Relaxed structures from a DFT study of gaseous 4-ClC6H4NH2; name: 4-chloroaniline

They can include metastable forms and fragments. An ion may have rearranged or come apart. Learned potentials proposed many of the starting structures.

The neutral form of the molecule with SMILES Nc1ccc(Cl)cc1 (6 C, 1 Cl, 6 H and 1 N atoms, singlet), relaxed in ωB97X-D3(BJ):
14
pbc="F F F"
N -2.362 0.007 0.167
C -0.969 0.003 0.07
C -0.258 -1.206 0.013
C 1.126 -1.213 -0.139
C 1.82 -0.007 -0.236
Cl 3.545 -0.014 -0.427
C 1.13 1.203 -0.179
C -0.254 1.207 -0.029
H -2.772 -0.823 0.567
H -2.769 0.852 0.537
H -0.799 -2.155 0.084
H 1.673 -2.158 -0.182
H 1.681 2.144 -0.254
H -0.791 2.159 0.008

The cation of the molecule with SMILES Nc1ccc(Cl)cc1 (6 C, 1 Cl, 6 H and 1 N atoms, charge +1, doublet), relaxed in ωB97X-D3(BJ):
14
pbc="F F F"
N -2.181 -0.708 0.003
C -0.918 -0.298 0.001
C 0.153 -1.256 -0.07
C 1.452 -0.828 -0.072
C 1.74 0.565 -0.001
Cl 3.34 1.085 -0.005
C 0.689 1.523 0.069
C -0.614 1.106 0.07
H -2.417 -1.691 -0.046
H -2.949 -0.051 0.053
H -0.083 -2.322 -0.122
H 2.278 -1.54 -0.126
H 0.94 2.584 0.121
H -1.43 1.831 0.124

The neutral form of the molecule with SMILES [NH]c1ccc(Cl)cc1 (6 C, 1 Cl, 5 H and 1 N atoms, doublet), relaxed in ωB97X-D3(BJ):
13
pbc="F F F"
N 2.492 0.443 -0.312
C 1.192 0.21 -0.149
C 0.638 -1.048 0.272
C -0.725 -1.215 0.422
C -1.59 -0.138 0.156
Cl -3.289 -0.353 0.344
C -1.09 1.109 -0.261
C 0.272 1.282 -0.41
H 3.022 -0.403 -0.09
H 1.318 -1.881 0.476
H -1.143 -2.171 0.744
H -1.787 1.926 -0.461
H 0.69 2.239 -0.729

The cation of the molecule with SMILES [NH]c1ccc(Cl)cc1 (6 C, 1 Cl, 5 H and 1 N atoms, charge +1, singlet), relaxed in ωB97X-D3(BJ):
13
pbc="F F F"
N 2.434 0.45 -0.307
C 1.187 0.205 -0.145
C 0.633 -1.088 0.286
C -0.708 -1.248 0.428
C -1.575 -0.138 0.152
Cl -3.219 -0.354 0.333
C -1.091 1.136 -0.267
C 0.253 1.307 -0.413
H 3.029 -0.36 -0.104
H 1.322 -1.914 0.487
H -1.149 -2.195 0.746
H -1.804 1.94 -0.461
H 0.688 2.258 -0.733

The anion of the molecule with SMILES [NH]c1ccc(Cl)cc1 (6 C, 1 Cl, 5 H and 1 N atoms, charge -1, singlet), relaxed in ωB97X-D3(BJ):
13
pbc="F F F"
N 2.531 0.454 -0.315
C 1.237 0.222 -0.155
C 0.641 -1.031 0.268
C -0.729 -1.202 0.416
C -1.612 -0.149 0.159
Cl -3.345 -0.371 0.349
C -1.095 1.09 -0.254
C 0.269 1.272 -0.406
H 3.043 -0.4 -0.093
H 1.31 -1.875 0.478
H -1.127 -2.171 0.738
H -1.783 1.918 -0.455
H 0.66 2.243 -0.727

The neutral form of the molecule with SMILES Clc1cc[c]cc1 (6 C, 1 Cl and 4 H atoms, doublet), relaxed in ωB97X-D3(BJ):
11
pbc="F F F"
Cl 2.787 -0.41 0.084
C 1.071 -0.157 0.032
C 0.228 -1.26 0.012
C -1.153 -1.064 -0.029
C -1.594 0.234 -0.047
C -0.798 1.351 -0.029
C 0.581 1.142 0.012
H 0.646 -2.26 0.029
H -1.831 -1.91 -0.046
H -1.204 2.356 -0.045
H 1.269 1.978 0.028

The cation of the molecule with SMILES Clc1cc[c]cc1 (6 C, 1 Cl and 4 H atoms, charge +1, singlet), relaxed in ωB97X-D3(BJ):
11
pbc="F F F"
Cl 2.767 -0.414 0.084
C 1.08 -0.162 0.032
C 0.224 -1.265 0.008
C -1.187 -1.106 -0.032
C -1.361 0.204 -0.04
C -0.81 1.405 -0.027
C 0.585 1.143 0.015
H 0.606 -2.28 0.018
H -1.899 -1.921 -0.048
H -1.252 2.393 -0.045
H 1.247 2.002 0.036

The anion of the molecule with SMILES Clc1cc[c]cc1 (6 C, 1 Cl and 4 H atoms, charge -1, singlet), relaxed in ωB97X-D3(BJ):
11
pbc="F F F"
Cl 2.831 -0.424 0.079
C 1.087 -0.163 0.03
C 0.229 -1.249 0.009
C -1.148 -1.012 -0.029
C -1.758 0.263 -0.048
C -0.802 1.304 -0.025
C 0.585 1.128 0.014
H 0.635 -2.258 0.021
H -1.781 -1.905 -0.045
H -1.145 2.342 -0.037
H 1.268 1.973 0.031
